Relaxed structures: GdSiO

In GdSiO, every Si atom was replaced by Ge or Sn. Each began in the structure of GdSiO, and the atoms and the lattice relaxed within its symmetry.

GdGeO (C2/m), spin-polarized, relaxed in r2SCAN:
{"group": "C2/m", "cell": {"a": 6.716, "b": 3.878, "c": 8.723, "beta": 104.87}, "sites": [["Gd", "4i", 0.2237, 0, 0.6709], ["Ge", "4i", 0.1451, 0.5, 0.9352], ["O", "4i", 0.1316, 0, 0.3949]]}

GdGeO (C2/m), spin-polarized, relaxed in HSE06:
{"group": "C2/m", "cell": {"a": 6.718, "b": 3.879, "c": 8.744, "beta": 104.84}, "sites": [["Gd", "4i", 0.2235, 0, 0.6703], ["Ge", "4i", 0.1451, 0.5, 0.9354], ["O", "4i", 0.1319, 0, 0.3955]]}

GdSnO (C2/m), spin-polarized, relaxed in r2SCAN:
{"group": "C2/m", "cell": {"a": 7.025, "b": 4.055, "c": 9.22, "beta": 104.71}, "sites": [["Gd", "4i", 0.2185, 0, 0.6552], ["O", "4i", 0.1343, 0, 0.4031], ["Sn", "4i", 0.1391, 0.5, 0.9174]]}

GdSnO (C2/m), spin-polarized, relaxed in HSE06:
{"group": "C2/m", "cell": {"a": 7.042, "b": 4.068, "c": 9.185, "beta": 104.81}, "sites": [["Gd", "4i", 0.2185, 0, 0.6555], ["O", "4i", 0.1344, 0, 0.4032], ["Sn", "4i", 0.1397, 0.5, 0.9189]]}

GdGeO (C2/m), held on the lattice of GdSiO, spin-polarized, relaxed in PBEsol:
{"group": "C2/m", "cell": {"a": 6.573, "b": 3.799, "c": 8.62, "beta": 104.72}, "sites": [["Gd", "4i", 0.2242, 0, 0.6721], ["Ge", "4i", 0.1445, 0.5, 0.9334], ["O", "4i", 0.1313, 0, 0.3939]]}

GdGeO (C2/m), held on the lattice of GdSiO, spin-polarized, relaxed in r2SCAN:
{"group": "C2/m", "cell": {"a": 6.62, "b": 3.825, "c": 8.725, "beta": 104.65}, "sites": [["Gd", "4i", 0.2242, 0, 0.6722], ["Ge", "4i", 0.1451, 0.5, 0.9351], ["O", "4i", 0.1317, 0, 0.3951]]}

GdGeO (C2/m), held on the lattice of GdSiO, spin-polarized, relaxed in HSE06:
{"group": "C2/m", "cell": {"a": 6.615, "b": 3.822, "c": 8.735, "beta": 104.63}, "sites": [["Gd", "4i", 0.224, 0, 0.6717], ["Ge", "4i", 0.1451, 0.5, 0.9351], ["O", "4i", 0.1319, 0, 0.3955]]}
